Relaxed structures: I4/mmm Pt2Si(101) on R-3c AlF3(01-12)

5 cells of Pt2Si(101) on 3 of AlF3(01-12), with [13-1] along [20-2-1]; the film is strained by +1.9% and +0.3% in the plane and −1.1% along its normal. The learned potential PET-MAD placed the film on the substrate, for up to three pairs of terminations. DFT then relaxed up to 6 Å on each side of the interface, with the rest of the substrate held and the rest of the film rigid, and the same atoms of each slab alone.

The strained slab of I4/mmm Pt2Si(101) alone (40 Pt and 20 Si atoms), relaxed in r2SCAN+rVV10:
60
Lattice="4.7951 4.9969 0 -9.5902 4.9969 0 0 0 24" pbc="T T F"
Pt -2.355 1.373 6.629
Pt 1.481 2.372 6.629
Pt -5.232 4.371 6.629
Pt -1.396 5.37 6.629
Pt -4.273 8.368 6.629
Si -0.763 3.065 7.082
Si 3.074 4.064 7.082
Si -7.476 5.064 7.082
Si -3.64 6.063 7.082
Si 0.196 7.062 7.082
Pt -0.118 0.691 8.002
Pt -2.995 3.689 8.002
Pt 0.841 4.689 8.002
Pt -5.872 6.687 8.002
Pt -2.036 7.687 8.002
Pt -0.766 3 9.576
Pt 3.07 4 9.576
Pt -7.479 4.999 9.576
Pt -3.643 5.999 9.576
Pt 0.193 6.998 9.576
Si -0.136 0.688 10.397
Si -3.013 3.686 10.397
Si 0.823 4.685 10.397
Si -5.89 6.684 10.397
Si -2.054 7.684 10.397
Pt -2.38 1.385 11.182
Pt 1.456 2.384 11.182
Pt -5.257 4.383 11.182
Pt -1.421 5.383 11.182
Pt -4.298 8.381 11.182
Pt -0.174 0.82 12.822
Pt -3.051 3.818 12.822
Pt 0.785 4.818 12.822
Pt -5.928 6.816 12.822
Pt -2.092 7.816 12.822
Si -2.419 1.517 13.605
Si 1.417 2.516 13.605
Si -5.296 4.515 13.605
Si -1.46 5.514 13.605
Si -4.337 8.513 13.605
Pt -0.831 3.212 14.431
Pt 3.005 4.212 14.431
Pt -7.545 5.211 14.431
Pt -3.708 6.21 14.431
Pt 0.128 7.21 14.431
Pt -2.439 1.532 15.995
Pt 1.397 2.532 15.995
Pt -5.316 4.53 15.995
Pt -1.48 5.53 15.995
Pt -4.357 8.528 15.995
Si -0.835 3.151 16.95
Si 3.001 4.15 16.95
Si -7.549 5.15 16.95
Si -3.713 6.149 16.95
Si 0.124 7.149 16.95
Pt -0.201 0.845 17.376
Pt -3.078 3.843 17.376
Pt 0.758 4.842 17.376
Pt -5.955 6.841 17.376
Pt -2.119 7.84 17.376
